Relaxed surfaces of InTi3N2 (P63/mmc)

Miller indices refer to the conventional cell with roughly a = 3.1 Å, c = 18.8 Å. A slab's termination, or an adsorbate's site, needn't be the most stable one. Unless it was free, the lattice is the bulk crystal's, which may come from another functional.

A (0001) slab (2 In, 4 N and 6 Ti atoms), relaxed in RPBE with the first 7 atoms held:
12
Lattice="3.0942 0 0 -1.5471 2.6797 0 0 0 31.2971" pbc="T T F"
N 1.547 0.893 10.853
Ti 0 0 12.111
N 0 1.786 13.368
Ti 1.547 0.893 14.426
In 0 0 16.871
Ti 1.547 0.893 19.317
N 0 1.786 20.375
In 0 0 7.278
Ti 0 1.786 9.793
Ti 0 0 21.613
N 1.547 0.893 22.904
Ti 0 1.786 23.898

A (0001) slab with H added as an adsorbate (1 H, 6 In, 12 N and 18 Ti atoms), relaxed in RPBE with the first 27 atoms held:
37
Lattice="0 5.3594 0 -4.6413 2.6797 0 0 0 31.2971" pbc="T T F"
In 0 0 6.028
In -1.547 2.68 6.028
In -3.094 5.359 6.028
Ti -3.094 1.786 8.543
Ti 0 1.786 8.543
Ti -1.547 4.466 8.543
N -1.547 0.893 9.603
N -3.094 3.573 9.603
N 0 3.573 9.603
Ti 0 0 10.861
Ti -1.547 2.68 10.861
Ti -3.094 5.359 10.861
N -3.094 1.786 12.118
N 0 1.786 12.118
N -1.547 4.466 12.118
Ti -1.547 0.893 13.176
Ti -3.094 3.573 13.176
Ti 0 3.573 13.176
In 0 0 15.621
In -1.547 2.68 15.621
In -3.094 5.359 15.621
Ti -1.547 0.893 18.067
Ti -3.094 3.573 18.067
Ti 0 3.573 18.067
N -3.094 1.786 19.125
N 0 1.786 19.125
N -1.547 4.466 19.125
Ti 0 0 20.353
Ti -1.547 2.68 20.388
Ti -3.094 5.359 20.388
N -1.543 0.891 21.641
N -3.097 3.57 21.641
N -4.641 6.256 21.641
Ti -3.118 1.8 22.668
Ti -4.641 4.437 22.668
Ti -1.522 4.48 22.668
H -4.638 2.678 23.681

A (0001) slab with H added as an adsorbate (1 H, 6 In, 12 N and 18 Ti atoms), relaxed in RPBE with the first 27 atoms held:
37
Lattice="0 5.3594 0 -4.6413 2.6797 0 0 0 31.2971" pbc="T T F"
In 0 0 6.028
In -1.547 2.68 6.028
In -3.094 5.359 6.028
Ti -3.094 1.786 8.543
Ti 0 1.786 8.543
Ti -1.547 4.466 8.543
N -1.547 0.893 9.603
N -3.094 3.573 9.603
N 0 3.573 9.603
Ti 0 0 10.861
Ti -1.547 2.68 10.861
Ti -3.094 5.359 10.861
N -3.094 1.786 12.118
N 0 1.786 12.118
N -1.547 4.466 12.118
Ti -1.547 0.893 13.176
Ti -3.094 3.573 13.176
Ti 0 3.573 13.176
In 0 0 15.621
In -1.547 2.68 15.621
In -3.094 5.359 15.621
Ti -1.547 0.893 18.067
Ti -3.094 3.573 18.067
Ti 0 3.573 18.067
N -3.094 1.786 19.125
N 0 1.786 19.125
N -1.547 4.466 19.125
Ti -4.627 2.671 20.377
Ti -1.547 2.696 20.377
Ti -3.109 5.351 20.377
N -1.547 0.893 21.54
N -3.094 3.573 21.694
N 0 3.573 21.694
Ti -3.035 1.752 22.685
Ti -0.059 1.752 22.685
Ti -1.547 4.535 22.685
H -1.547 0.893 23.861
